Relaxed structures from a DFT study of C on N's site in GaAl7N8 (Cm)

They can include metastable forms and reference structures, such as a clean host or a free molecule. Learned potentials proposed many of the starting structures, and made any amorphous part.

A periodic cell (Al28CGa4N31, charge -1), relaxed in r2SCAN:
64
Lattice="-5.0094 -6.2314 -5.3961 5.0094 -6.2314 5.3961 -5.0098 -6.2314 5.3975" pbc="T T T"
Al -5.01 -7.793 -2.705
N -4.38 -9.343 -1.841
Al -2.482 -9.334 -1.796
N -4.443 -6.232 -1.834
Al -2.52 -6.231 -1.821
Al -2.482 -3.128 -1.796
Ga -5.019 -9.355 -0.005
N -1.903 -9.378 0.009
N -6.97 -9.341 -0.007
Al 0.001 -9.331 0.009
Al -4.937 -6.231 0.003
C -1.979 -6.231 -0.004
Ga -0.055 -6.232 0
N -1.904 -3.084 0.009
Al 0.001 -3.132 0.008
Al -7.514 -10.902 0.889
N -4.398 -10.945 0.919
Al -2.505 -10.91 0.907
N 0.613 -10.871 0.911
N -4.419 -7.786 0.941
Al -2.508 -7.804 0.91
N 0.651 -7.828 0.93
Al -2.509 -4.658 0.91
N 0.651 -4.635 0.929
N 0.612 -1.592 0.91
N -6.908 -14.026 2.664
Al -5.01 -14.004 2.704
N -1.898 -14.024 2.698
N -6.908 -10.898 2.664
Al -5.01 -10.921 2.704
N -1.897 -10.901 2.699
Al 0 -10.901 2.692
Al -5.015 -7.796 2.71
N -1.897 -7.818 2.724
Al 0.003 -7.794 2.69
Al 0.003 -4.668 2.69
N -1.898 -4.644 2.724
N -4.349 -12.463 3.548
N -4.425 -15.568 3.601
Al -2.52 -15.566 3.596
Al -2.468 -12.462 3.606
N -4.425 -9.357 3.601
Al -2.52 -9.359 3.596
N 0.629 -9.35 3.555
N -4.383 -6.231 3.551
Al -2.481 -6.231 3.573
N 0.586 -6.231 3.594
Al 2.491 -6.23 3.595
N -1.861 -12.462 5.403
N -1.961 -9.353 5.388
Ga -0.01 -9.34 5.392
N -1.91 -6.231 5.385
Al -0.004 -6.231 5.393
N 3.049 -6.23 5.394
Al -2.48 -14.009 6.305
Al -2.48 -10.915 6.305
N 0.59 -10.908 6.338
Al -2.505 -7.792 6.284
Al 2.504 -7.783 6.303
N 0.611 -7.749 6.315
N -1.9 -14.015 8.112
N -1.9 -10.909 8.112
Al -0.005 -10.897 8.106
Ga -0.006 -12.462 10.786

A periodic cell (Al28CGa4N31, charge +1, atomic moments summing to 1.3 μB), relaxed in r2SCAN:
64
Lattice="-5.0094 -6.2314 -5.3961 5.0094 -6.2314 5.3961 -5.0098 -6.2314 5.3975" pbc="T T T"
Al -5.011 -7.798 -2.707
Al -2.527 -6.231 -1.94
N -4.381 -9.34 -1.839
Al -2.489 -9.34 -1.809
N -4.428 -6.231 -1.819
Al -2.489 -3.121 -1.809
C -1.976 -6.232 -0.055
N -6.912 -12.462 0.008
N -6.967 -9.331 0.002
Ga -5.015 -9.349 -0.012
N -1.901 -9.337 0.003
Al -5 -6.231 -0.011
N -1.9 -3.125 0.004
Al -7.514 -10.898 0.884
N -4.393 -10.932 0.91
Al -2.507 -10.911 0.905
N 0.613 -10.871 0.913
N -4.401 -7.755 0.926
N 0.605 -7.822 0.926
N 0.605 -4.641 0.926
N 0.613 -1.591 0.914
Al -2.528 -7.868 1.004
Al -2.527 -4.594 1.004
N -6.902 -14.036 2.665
Al -5.007 -14.029 2.684
N -1.902 -14.023 2.696
N -6.902 -10.888 2.665
Al -5.007 -10.896 2.684
N -1.903 -10.902 2.696
Al -0.002 -10.895 2.689
Al -5.015 -7.783 2.717
N -1.892 -7.806 2.747
Al 0.007 -7.792 2.719
N -1.892 -4.656 2.746
Al 0.006 -4.67 2.719
N -4.384 -12.462 3.539
N -4.42 -15.576 3.595
Al -2.516 -15.559 3.608
Al -2.471 -12.462 3.588
Al -2.516 -9.366 3.608
N 0.628 -9.354 3.557
N -4.42 -9.35 3.595
N -4.382 -6.231 3.56
Al -2.489 -6.231 3.615
N 0.591 -6.231 3.596
Al 2.493 -6.231 3.594
Al -5.003 -15.583 5.392
Ga -4.909 -12.463 5.382
N -1.904 -12.462 5.398
N -1.957 -9.363 5.399
Al -5.002 -9.342 5.392
Ga -0.004 -9.344 5.385
Al 0.002 -6.231 5.396
N 3.056 -6.231 5.391
Ga 5.007 -6.231 5.394
Al -2.488 -14.013 6.31
Al -2.487 -10.912 6.31
N 0.609 -10.939 6.322
Al -2.504 -7.795 6.281
N 0.616 -7.762 6.307
Al 2.503 -7.783 6.301
N -1.903 -14.014 8.102
N -1.902 -10.91 8.102
Al -0.005 -10.911 8.113

A periodic cell (Al28CGa4N31, charge +3), relaxed in r2SCAN:
64
Lattice="-5.0094 -6.2314 -5.3961 5.0094 -6.2314 5.3961 -5.0098 -6.2314 5.3975" pbc="T T T"
Ga -5.015 -6.242 -5.358
Al -5.053 -7.784 -2.719
Al -2.632 -6.184 -1.983
N -4.386 -9.339 -1.853
N -4.49 -6.192 -1.905
Al -2.48 -9.353 -1.79
Al -2.509 -3.146 -1.785
Ga -5.104 -9.613 -0.163
N -6.92 -12.47 0.012
N -1.822 -9.49 -0.019
N -6.964 -9.346 -0.006
Ga -0.011 -6.31 0.028
Al -0.002 -3.155 0.043
N -1.899 -3.106 -0.001
C -2.322 -6.391 0.068
N -3.425 -7.072 0.475
Al -2.495 -10.967 0.912
Al -7.512 -10.929 0.907
N -4.393 -10.933 0.941
N 0.642 -10.902 0.918
N 0.58 -4.714 0.908
N 0.6 -1.616 0.92
N 0.57 -7.892 0.961
Al -2.622 -4.503 0.955
Al -1.995 -8.069 1.066
N -6.929 -14.004 2.734
Al -5.023 -14.021 2.716
N -1.927 -14.033 2.698
N -6.901 -10.891 2.687
Al -5.018 -10.919 2.726
N -1.94 -10.905 2.709
Al -0.046 -10.864 2.66
N -1.91 -4.69 2.68
Al -0.009 -4.708 2.677
N -1.819 -7.846 2.84
Al 0.076 -7.806 2.8
Al -5.125 -7.791 3.047
N -4.378 -6.225 3.546
N -4.413 -15.588 3.579
Al -2.532 -15.575 3.563
N -4.423 -12.473 3.606
Al -2.497 -12.483 3.61
N -4.423 -9.363 3.614
N 0.631 -9.377 3.593
Al -2.479 -6.25 3.604
N 0.596 -6.218 3.624
Al 2.483 -6.205 3.615
Al -2.521 -9.383 3.652
Al 0.019 -12.266 5.272
Al -4.935 -15.667 5.356
N -1.854 -12.499 5.418
N -2.001 -9.371 5.436
Ga -0.067 -9.286 5.403
Al -0.016 -6.26 5.411
N 3.061 -6.265 5.393
Al -2.506 -14.028 6.307
Al -2.506 -10.94 6.323
N 0.542 -10.841 6.329
Al -2.525 -7.801 6.309
Al 2.49 -7.786 6.304
N 0.6 -7.74 6.339
N -1.914 -14.023 8.099
N -1.925 -10.914 8.108
Al -0.04 -10.898 8.098

A periodic cell (Al28CGa4N31, charge +3, atomic moments summing to 1.2 μB), relaxed in r2SCAN:
64
Lattice="-5.0094 -6.2314 -5.3961 5.0094 -6.2314 5.3961 -5.0098 -6.2314 5.3975" pbc="T T T"
Ga -5.013 -6.236 -5.358
Al -5.046 -7.785 -2.723
Al -2.598 -6.257 -1.984
N -4.385 -9.34 -1.858
N -4.475 -6.196 -1.902
Al -2.483 -9.362 -1.803
Al -2.509 -3.166 -1.773
Ga -5.098 -9.58 -0.159
N -6.919 -12.471 0.018
N -1.832 -9.494 -0.026
N -6.968 -9.333 0.019
N -1.9 -3.131 0.014
Al -0.005 -3.144 0.04
C -2.375 -6.339 0.058
N -3.456 -7.086 0.475
Al -2.498 -10.978 0.907
Al -7.51 -10.932 0.918
N -4.395 -10.921 0.932
N 0.642 -10.888 0.915
N 0.509 -7.854 0.941
N 0.585 -4.693 0.916
N 0.604 -1.61 0.915
Al -2.59 -4.536 1.015
Al -2.027 -8.097 1.077
N -6.917 -14.047 2.692
Al -5.021 -14.03 2.7
N -1.922 -14.034 2.701
N -6.902 -10.92 2.704
Al -5.021 -10.913 2.713
N -1.931 -10.905 2.701
Al -0.032 -10.867 2.66
N -1.901 -4.672 2.739
Al -0.009 -4.702 2.691
N -1.835 -7.841 2.838
Al 0.058 -7.798 2.802
Al -5.123 -7.783 3.033
N -4.41 -15.583 3.583
Al -2.529 -15.567 3.586
N -4.415 -12.47 3.58
Al -2.489 -12.481 3.597
N -4.424 -9.36 3.607
Al -2.52 -9.389 3.65
N 0.631 -9.368 3.581
N -4.382 -6.22 3.556
Al -2.485 -6.242 3.615
N 0.597 -6.219 3.622
Al 2.483 -6.214 3.618
Al -4.95 -15.662 5.349
Al 0.016 -12.263 5.273
Ga -4.984 -12.482 5.389
N -1.862 -12.495 5.415
N -1.99 -9.379 5.424
Ga -0.051 -9.29 5.4
Al -0.016 -6.255 5.409
N 3.063 -6.274 5.395
Al -2.518 -14.016 6.315
Al -2.499 -10.932 6.326
N 0.553 -10.841 6.333
Al -2.519 -7.812 6.294
Al 2.494 -7.8 6.304
N 0.608 -7.738 6.33
N -1.921 -14.033 8.102
N -1.922 -10.926 8.108
Al -0.035 -10.896 8.101

A periodic cell (Al28CGa4N31, atomic moments summing to 0.6 μB), relaxed in r2SCAN:
64
Lattice="-5.0094 -6.2314 -5.3961 5.0094 -6.2314 5.3961 -5.0098 -6.2314 5.3975" pbc="T T T"
Al -5.009 -7.792 -2.71
Al -2.513 -6.256 -1.888
N -4.38 -9.336 -1.842
Al -2.484 -9.346 -1.81
N -4.427 -6.23 -1.825
Al -2.491 -3.125 -1.81
Ga -5.033 -9.355 -0.014
N -1.912 -9.365 -0.002
N -6.984 -9.334 -0.007
Al -0.01 -9.335 -0.01
C -1.976 -6.27 -0.023
Al -4.985 -6.242 -0.01
N -1.897 -3.104 -0.002
Al -7.521 -10.9 0.884
N -4.402 -10.939 0.905
Al -2.509 -10.912 0.896
N 0.607 -10.863 0.905
N -4.447 -7.782 0.93
Al -2.564 -7.844 0.935
N 0.591 -7.793 0.902
N 0.638 -4.609 0.93
N 0.616 -1.579 0.908
Al -2.468 -4.632 0.959
N -6.899 -14.043 2.653
Al -5.004 -14.02 2.684
N -1.9 -14.023 2.691
N -6.911 -10.902 2.666
Al -5.013 -10.905 2.682
N -1.902 -10.904 2.688
Al -0.002 -10.899 2.684
Al -5.028 -7.791 2.706
N -1.909 -7.811 2.716
Al -0.01 -7.788 2.691
N -1.885 -4.653 2.738
Al 0.014 -4.663 2.706
N -4.373 -12.458 3.533
N 0.625 -9.348 3.542
N -4.385 -6.235 3.549
N -4.423 -15.575 3.586
Al -2.52 -15.564 3.595
Al -2.477 -12.461 3.587
N -4.425 -9.352 3.591
Al -2.517 -9.361 3.589
Al -2.488 -6.236 3.59
N 0.587 -6.231 3.586
Al 2.492 -6.232 3.586
N -1.896 -12.457 5.392
Ga -4.989 -12.394 5.373
N -1.947 -9.356 5.381
Ga 0.005 -9.352 5.377
Al -5 -9.334 5.391
N -1.906 -6.23 5.39
Al 0 -6.234 5.388
N 3.051 -6.233 5.384
Al -2.505 -14.005 6.296
Al -2.484 -10.903 6.3
N 0.636 -10.941 6.31
Al -2.5 -7.795 6.273
N 0.616 -7.762 6.3
Al 2.506 -7.785 6.293
N -1.916 -14.017 8.096
N -1.891 -10.914 8.093
Al 0.007 -10.91 8.094
Ga -0.007 -12.455 10.782

A periodic cell (Al28CGa4N31, charge +2, atomic moments summing to 2 μB), relaxed in r2SCAN:
64
Lattice="-5.0094 -6.2314 -5.3961 5.0094 -6.2314 5.3961 -5.0098 -6.2314 5.3975" pbc="T T T"
Al -5.018 -7.806 -2.705
Al -2.567 -6.231 -1.97
Al -2.495 -9.359 -1.809
N -4.385 -9.344 -1.84
N -4.43 -6.231 -1.803
Al -2.495 -3.103 -1.809
N -6.911 -12.462 0.003
Ga -5.019 -9.362 -0.018
N -1.895 -9.371 -0.007
N -6.966 -9.34 0.002
C -1.932 -6.231 0.008
N -1.895 -3.091 -0.007
Al -7.513 -10.907 0.887
N -4.395 -10.935 0.917
Al -2.508 -10.929 0.909
N 0.619 -10.877 0.923
N -4.403 -7.762 0.921
N 0.61 -7.833 0.924
N 0.61 -4.629 0.924
N 0.618 -1.585 0.922
Al -2.547 -7.942 0.985
Al -2.547 -4.52 0.985
N -6.904 -14.03 2.695
Al -5.003 -14.031 2.692
N -1.904 -14.023 2.7
N -6.904 -10.895 2.695
Al -5.003 -10.894 2.692
N -1.904 -10.902 2.7
Al -0.008 -10.888 2.691
Al -5.014 -7.78 2.72
N -1.892 -7.799 2.716
Al 0.01 -7.788 2.715
N -1.892 -4.662 2.716
Al 0.01 -4.674 2.715
N -4.389 -12.463 3.548
N -4.418 -15.579 3.593
Al -2.519 -15.562 3.606
Al -2.47 -12.462 3.593
Al -2.519 -9.363 3.606
N -4.418 -9.346 3.593
N 0.624 -9.35 3.556
N -4.381 -6.231 3.559
Al -2.493 -6.231 3.606
N 0.591 -6.231 3.593
Al 2.494 -6.231 3.586
Al -4.997 -15.596 5.389
Ga -4.872 -12.463 5.397
N -1.908 -12.462 5.399
Al -0.005 -12.463 5.397
N -1.957 -9.353 5.398
Al -4.997 -9.329 5.389
Ga -0.009 -9.332 5.378
Ga -5.009 -6.231 5.394
Al 0.002 -6.231 5.393
N 3.061 -6.231 5.383
Al -2.482 -14.017 6.307
Al -2.482 -10.908 6.307
N 0.606 -10.932 6.317
Al -2.504 -7.786 6.283
N 0.614 -7.759 6.313
Al 2.501 -7.764 6.306
N -1.9 -14.015 8.094
N -1.9 -10.91 8.094
Al -0.005 -10.914 8.116

A periodic cell (Al28CGa4N31, charge +5), relaxed in r2SCAN:
64
Lattice="-5.0094 -6.2314 -5.3961 5.0094 -6.2314 5.3961 -5.0098 -6.2314 5.3975" pbc="T T T"
Al -5.049 -7.781 -2.706
Al -2.668 -6.109 -1.994
Al -2.633 -9.546 -1.917
N -4.439 -9.342 -1.855
N -4.46 -6.205 -1.799
C -1.832 -7.87 -0.72
N -1.881 -9.135 -0.135
N -6.909 -12.421 0.02
Al -5 -12.427 0.001
N -1.963 -12.398 -0.023
Ga -0.024 -12.421 -0.007
N -6.982 -9.323 0.018
Ga -5.044 -9.323 -0.001
Al -0.015 -3.1 -0.009
N -1.91 -3.05 -0.006
Al -7.511 -10.876 0.907
N -4.392 -10.881 0.915
N 0.609 -10.864 0.937
N 0.63 -7.807 0.941
N -4.445 -7.719 0.937
N 0.584 -4.622 0.922
N 0.611 -1.564 0.935
Al -2.543 -10.949 0.95
Al -2.649 -7.808 1.123
Al -2.626 -4.302 1.087
Al -4.83 -14.009 2.735
N -1.923 -13.996 2.683
N -6.897 -10.879 2.719
Al -4.992 -10.859 2.708
N -1.902 -10.851 2.675
Al -0.026 -10.841 2.696
Al -5.045 -7.763 2.748
Al 0.015 -7.763 2.726
N -1.89 -7.749 2.749
Al -0.031 -4.691 2.697
N -1.906 -4.644 2.711
N -6.825 -14.022 3.315
N -4.361 -12.419 3.546
N -4.38 -15.585 3.592
Al -2.477 -15.535 3.624
Al -2.446 -12.424 3.573
N -4.417 -9.318 3.61
Al -2.529 -9.345 3.59
N 0.615 -9.323 3.563
Al 2.496 -9.304 3.594
N -4.385 -6.216 3.576
Al -2.51 -6.174 3.605
N 0.583 -6.206 3.602
Al 2.476 -6.246 3.578
Al -4.788 -15.573 5.399
Ga -4.66 -12.455 5.392
N -1.931 -12.441 5.384
Al -0.033 -12.431 5.403
N -1.956 -9.343 5.395
Ga -0.014 -9.304 5.373
Al -2.616 -7.761 5.971
Al -2.454 -13.997 6.332
Al -2.499 -10.896 6.28
N 0.617 -10.919 6.307
N 0.575 -7.731 6.335
Al 2.488 -7.709 6.289
N -1.909 -14.006 8.111
N -1.888 -10.947 8.05
Al 0.003 -10.914 8.114

A periodic cell (Al28CGa4N31, charge +4, atomic moments summing to 0.6 μB), relaxed in r2SCAN:
64
Lattice="-5.0094 -6.2314 -5.3961 5.0094 -6.2314 5.3961 -5.0098 -6.2314 5.3975" pbc="T T T"
Al -5.049 -7.782 -2.7
Al -2.661 -6.137 -1.965
Al -2.604 -9.481 -1.883
N -4.428 -9.344 -1.857
N -4.464 -6.206 -1.797
C -1.678 -7.715 -0.792
N -1.824 -9.075 -0.146
N -6.914 -12.434 0.034
Al -5.005 -12.431 0.004
N -1.958 -12.393 -0.017
Ga -0.011 -12.431 -0.002
N -6.97 -9.325 0.024
Ga -5.041 -9.327 -0.008
N -1.911 -3.051 0.002
Al -0.011 -3.11 -0.007
Al -7.516 -10.875 0.915
N -4.394 -10.884 0.917
N 0.608 -10.863 0.934
N -4.44 -7.724 0.933
N 0.54 -4.676 0.893
N 0.61 -1.576 0.94
Al -2.545 -10.945 0.957
N 0.66 -7.826 0.961
Al -2.64 -7.847 1.067
Al -2.622 -4.308 1.099
Al -4.869 -14.008 2.723
N -1.919 -13.995 2.69
N -6.904 -10.884 2.735
Al -4.994 -10.866 2.712
N -1.901 -10.841 2.683
Al -0.022 -10.845 2.695
Al -5.039 -7.762 2.745
Al 0.018 -7.767 2.721
N -1.894 -7.748 2.718
Al -0.025 -4.693 2.692
N -1.904 -4.647 2.726
N -6.808 -14.008 3.135
N -4.343 -12.422 3.529
N -4.378 -15.582 3.591
Al -2.487 -15.534 3.633
Al -2.453 -12.423 3.588
N -4.419 -9.318 3.607
Al -2.53 -9.329 3.603
N 0.611 -9.327 3.572
Al 2.495 -9.304 3.6
N -4.389 -6.213 3.574
Al -2.511 -6.19 3.613
N 0.581 -6.21 3.606
Al 2.476 -6.235 3.582
Al -4.854 -15.563 5.397
Ga -4.819 -12.542 5.351
N -1.912 -12.443 5.391
Al -0.029 -12.433 5.405
N -1.973 -9.343 5.417
Ga -0.024 -9.312 5.382
Al -2.583 -7.765 6.103
Al -2.459 -13.993 6.333
Al -2.536 -10.92 6.282
N 0.62 -10.922 6.314
N 0.585 -7.735 6.324
Al 2.489 -7.708 6.296
N -1.903 -14.002 8.118
N -1.91 -10.924 8.063
Al -0.009 -10.905 8.119

A periodic cell (Al28CGa4N31, charge -1), relaxed in r2SCAN:
64
Lattice="-5.0094 -6.2314 -5.3961 5.0094 -6.2314 5.3961 -5.0098 -6.2314 5.3975" pbc="T T T"
Al -4.998 -7.778 -2.705
N -4.381 -9.347 -1.857
Al -2.49 -9.337 -1.812
N -4.419 -6.241 -1.767
Al -2.517 -6.216 -1.811
Al -2.488 -3.126 -1.806
Ga 0.002 -12.444 0.006
N -6.929 -9.336 -0.011
Ga -4.987 -9.35 -0.009
N -1.927 -9.316 -0.019
Al -5.005 -6.235 0.017
N -1.962 -6.222 -0.002
Ga -0.007 -6.221 -0.008
N -1.903 -3.121 0.002
Al -7.515 -10.907 0.901
N -4.354 -10.934 0.917
Al -2.433 -10.901 0.902
C 0.592 -10.881 0.916
N -4.393 -7.759 0.928
Al -2.504 -7.785 0.903
N 0.616 -7.793 0.912
Al -2.506 -4.667 0.907
N 0.617 -4.639 0.917
N 0.616 -1.617 0.915
N -6.911 -14.004 2.695
Al -5.01 -14.007 2.694
N -1.891 -14.02 2.699
N -6.868 -10.907 2.71
Al -4.979 -10.903 2.692
N -1.922 -10.898 2.734
Al -0.004 -10.904 2.711
Al -5.01 -7.794 2.699
N -1.892 -7.795 2.698
Al 0.01 -7.801 2.693
N -1.899 -4.667 2.701
Al 0.001 -4.671 2.694
N -4.379 -6.251 3.531
N -4.416 -15.554 3.571
Al -2.512 -15.573 3.598
N -4.379 -12.463 3.556
Al -2.486 -12.464 3.602
N -4.415 -9.343 3.599
Al -2.513 -9.342 3.6
N 0.626 -9.339 3.588
Al -2.487 -6.233 3.601
N 0.595 -6.229 3.578
Al 2.497 -6.237 3.584
Al -5.012 -15.569 5.392
N -1.902 -12.462 5.407
Al -5.006 -9.349 5.396
N -1.959 -9.341 5.404
Ga -0.005 -9.338 5.413
N 3.026 -6.255 5.375
N -1.86 -6.238 5.387
Al 0.036 -6.225 5.391
Al -2.502 -14.028 6.295
Al -2.499 -10.905 6.305
N 0.611 -10.936 6.328
Al -2.506 -7.768 6.294
Al 2.513 -7.794 6.298
N 0.622 -7.75 6.323
N -1.902 -14.025 8.092
N -1.893 -10.907 8.1
Al 0.012 -10.907 8.115

A periodic cell (Al28CGa4N31, charge +1, atomic moments summing to 1.3 μB), relaxed in r2SCAN:
64
Lattice="-5.0094 -6.2314 -5.3961 5.0094 -6.2314 5.3961 -5.0098 -6.2314 5.3975" pbc="T T T"
Al -5.007 -7.781 -2.688
N -4.386 -9.345 -1.846
Al -2.493 -9.348 -1.82
N -4.405 -6.251 -1.764
Al -2.504 -6.239 -1.789
Al -2.479 -3.103 -1.785
N -6.976 -9.347 -0.005
Ga -4.996 -9.346 -0.012
N -1.91 -9.343 -0.008
Al -5.003 -6.24 0.023
N -1.947 -6.233 0.008
Ga -0.005 -6.218 -0.005
N -1.892 -3.11 0.012
Al -7.377 -10.91 0.93
N -4.402 -10.933 0.923
Al -2.499 -10.895 0.91
C 0.562 -10.902 0.944
N -4.394 -7.771 0.918
Al -2.5 -7.787 0.912
N 0.617 -7.833 0.918
Al -2.498 -4.668 0.905
N 0.622 -4.637 0.923
N 0.618 -1.566 0.918
N -6.906 -14.012 2.7
Al -5.005 -13.997 2.68
N -1.891 -14.016 2.7
N -6.892 -10.906 2.729
Al -4.983 -10.904 2.714
N -1.895 -10.898 2.707
Al -5.008 -7.803 2.686
N -1.891 -7.796 2.7
Al 0.003 -7.795 2.706
N -1.896 -4.667 2.699
Al 0 -4.669 2.698
Al 0.006 -10.902 2.835
N -4.41 -15.563 3.548
N -4.376 -6.24 3.514
Al -2.508 -15.576 3.575
N -4.378 -12.461 3.564
Al -2.483 -12.469 3.604
N -4.412 -9.344 3.6
Al -2.509 -9.337 3.599
N 0.638 -9.325 3.59
Al -2.48 -6.229 3.58
N 0.59 -6.227 3.588
Al 2.49 -6.226 3.571
Al -5.038 -15.504 5.295
Ga -5.045 -6.279 5.298
N -1.9 -12.464 5.404
Al -5.005 -9.349 5.394
N -1.956 -9.342 5.398
Ga -0.004 -9.338 5.414
N -1.901 -6.232 5.393
Al 0.024 -6.229 5.388
N 3.039 -6.225 5.385
Al -2.497 -14.014 6.306
Al -2.494 -10.906 6.3
N 0.619 -10.935 6.308
Al -2.492 -7.785 6.304
Al 2.511 -7.794 6.308
N 0.619 -7.745 6.31
N -1.897 -14.016 8.097
N -1.893 -10.907 8.094
Al 0.004 -10.904 8.074

A periodic cell (Al28CGa4N31, charge +3), relaxed in r2SCAN:
64
Lattice="-5.0094 -6.2314 -5.3961 5.0094 -6.2314 5.3961 -5.0098 -6.2314 5.3975" pbc="T T T"
Al -5.037 -7.826 -2.714
N -4.385 -9.366 -1.889
Al -2.519 -9.37 -1.855
Al -7.507 -9.365 -1.828
N -4.421 -6.256 -1.841
Al -2.507 -6.267 -1.826
Al -2.389 -3.144 -1.841
Ga -4.96 -9.354 -0.053
N -6.882 -9.328 -0.074
Al -0.137 -9.336 -0.132
N -6.985 -12.381 0.047
Al -5.051 -12.447 -0.002
N -1.96 -9.369 -0.02
Al -5.02 -6.26 -0.021
N -1.956 -6.27 -0.003
N -1.922 -3.131 -0.02
Al -0.014 -3.139 -0.009
N -4.409 -10.95 0.909
Al -2.537 -10.923 0.888
N -4.396 -7.764 0.899
Al -2.525 -7.806 0.91
Al -2.51 -4.681 0.891
N 0.607 -4.682 0.911
N 0.602 -1.595 0.907
Al -7.36 -10.75 1.004
N 0.691 -8.169 1.064
C 1.053 -9.52 1.721
N -6.913 -14.042 2.684
Al -5.028 -14.049 2.678
N -1.918 -14.043 2.667
Al -4.951 -10.935 2.699
N -1.962 -10.926 2.694
Al -4.99 -7.81 2.673
N -1.941 -7.787 2.715
Al -0.099 -7.725 2.745
N -1.919 -4.684 2.675
Al -0.028 -4.681 2.692
N -6.814 -10.968 2.765
Al -0.139 -11.005 2.759
N 0.697 -9.392 3.239
N -4.393 -6.231 3.55
N -4.422 -15.62 3.579
N -4.374 -12.528 3.56
Al -2.499 -12.522 3.598
N -4.428 -9.361 3.599
Al -2.546 -9.349 3.588
Al -2.509 -6.198 3.619
N 0.565 -6.239 3.592
Al 2.475 -6.245 3.553
Ga -5.086 -12.337 5.288
Ga -5.115 -6.413 5.279
N -1.917 -12.489 5.389
N -1.971 -9.344 5.376
N 3.024 -6.243 5.375
Ga -0.077 -9.369 5.51
Al -2.399 -14.065 6.298
N 0.605 -10.954 6.273
Al -2.507 -10.938 6.284
Al -2.514 -7.753 6.296
N 0.586 -7.772 6.273
Al 2.482 -7.821 6.285
N -1.862 -14.018 8.099
N -1.911 -10.929 8.071
Al -0.024 -10.936 8.068

A periodic cell (Al28CGa4N31, atomic moments summing to 0.6 μB), relaxed in r2SCAN:
64
Lattice="-5.0094 -6.2314 -5.3961 5.0094 -6.2314 5.3961 -5.0098 -6.2314 5.3975" pbc="T T T"
Al -5.001 -7.772 -2.702
N -4.373 -9.339 -1.862
Al -2.484 -9.337 -1.82
N -4.407 -6.243 -1.771
Al -2.503 -6.216 -1.807
Al -2.483 -3.109 -1.802
N -6.893 -12.445 -0.006
N -6.925 -9.312 -0.025
Ga -4.983 -9.332 -0.02
N -1.894 -9.338 -0.012
Al -4.999 -6.232 0.013
N -1.947 -6.225 -0.001
N -1.898 -3.108 0.002
Al -7.437 -10.863 0.907
N -4.384 -10.922 0.915
Al -2.482 -10.898 0.906
C 0.625 -10.92 0.946
N -4.382 -7.756 0.92
Al -2.493 -7.784 0.905
N 0.62 -7.835 0.909
Al -2.498 -4.662 0.9
N 0.618 -4.633 0.912
N 0.613 -1.56 0.908
N -6.906 -14.001 2.694
Al -5.007 -13.997 2.681
N -1.89 -14.006 2.688
N -6.87 -10.895 2.717
Al -4.98 -10.896 2.703
N -1.918 -10.891 2.721
Al -5.005 -7.789 2.69
N -1.891 -7.788 2.698
Al 0.005 -7.795 2.696
N -1.895 -4.66 2.694
Al 0.002 -4.663 2.69
Al -0.015 -10.912 2.768
N -4.403 -15.56 3.548
N -4.382 -6.233 3.526
Al -2.496 -15.563 3.578
N -4.378 -12.46 3.559
Al -2.487 -12.459 3.6
N -4.412 -9.333 3.598
Al -2.514 -9.332 3.597
N 0.629 -9.334 3.576
Al -2.485 -6.221 3.591
N 0.588 -6.223 3.574
Al 2.485 -6.226 3.568
Al -5.003 -15.554 5.319
Ga 4.945 -6.222 5.338
Ga -5.011 -12.456 5.388
N -1.898 -12.452 5.402
Al -5.006 -9.333 5.39
N -1.96 -9.329 5.399
Ga -0.007 -9.335 5.401
Al 0.025 -6.217 5.385
N 3.006 -6.238 5.369
Al -2.491 -14.012 6.293
Al -2.497 -10.895 6.296
N 0.619 -10.929 6.307
Al -2.499 -7.757 6.294
Al 2.501 -7.789 6.294
N 0.612 -7.747 6.309
N -1.897 -14.013 8.087
N -1.891 -10.901 8.09
Al 0.01 -10.902 8.079

A periodic cell (Al28CGa4N31, charge +2, atomic moments summing to 2 μB), relaxed in r2SCAN:
64
Lattice="-5.0094 -6.2314 -5.3961 5.0094 -6.2314 5.3961 -5.0098 -6.2314 5.3975" pbc="T T T"
Al -5.013 -7.795 -2.686
Al -7.513 -9.347 -1.818
N -4.385 -9.345 -1.838
Al -2.493 -9.347 -1.824
N -4.409 -6.242 -1.791
Al -2.503 -6.24 -1.795
Al -2.477 -3.105 -1.792
N -6.965 -9.333 -0.006
Ga -4.986 -9.337 -0.011
N -1.918 -9.339 -0.003
Al -5.006 -6.23 0.02
N -1.952 -6.229 0.002
Ga -0.012 -6.2 -0.012
N -1.897 -3.113 0.006
Al -7.307 -10.914 0.905
N -4.409 -10.934 0.918
Al -2.511 -10.894 0.902
C 0.629 -10.891 0.89
N -4.397 -7.76 0.923
Al -2.507 -7.775 0.917
N 0.62 -7.802 0.926
Al -2.501 -4.666 0.907
N 0.624 -4.639 0.928
N 0.623 -1.594 0.928
N -6.904 -14.013 2.7
Al -5.009 -14.002 2.681
N -1.895 -14.02 2.702
N -6.898 -10.909 2.718
Al -4.978 -10.904 2.71
N -1.91 -10.899 2.698
Al -5.012 -7.801 2.693
N -1.898 -7.793 2.7
Al -0.003 -7.781 2.705
N -1.897 -4.668 2.701
Al 0 -4.67 2.703
Al -0.048 -10.905 2.859
N -4.411 -15.569 3.578
N -4.384 -12.463 3.56
Al -2.493 -12.477 3.604
N -4.417 -9.344 3.598
Al -2.516 -9.329 3.599
N 0.635 -9.335 3.557
N -4.376 -6.229 3.553
Al -2.471 -6.228 3.586
N 0.597 -6.229 3.591
Al 2.494 -6.224 3.567
Al -5.062 -15.434 5.311
Ga -5.058 -6.343 5.328
N -1.897 -12.461 5.397
Al -5.011 -9.365 5.39
N -1.951 -9.348 5.392
Ga -0.006 -9.348 5.41
N -1.885 -6.249 5.39
Al 0.035 -6.24 5.383
N 3.041 -6.228 5.392
Al -2.491 -14.002 6.31
Al -2.492 -10.908 6.3
N 0.617 -10.933 6.316
Al -2.484 -7.795 6.305
N 0.621 -7.757 6.309
Al 2.509 -7.807 6.313
N -1.895 -14.016 8.1
N -1.893 -10.905 8.097
Al 0 -10.901 8.085
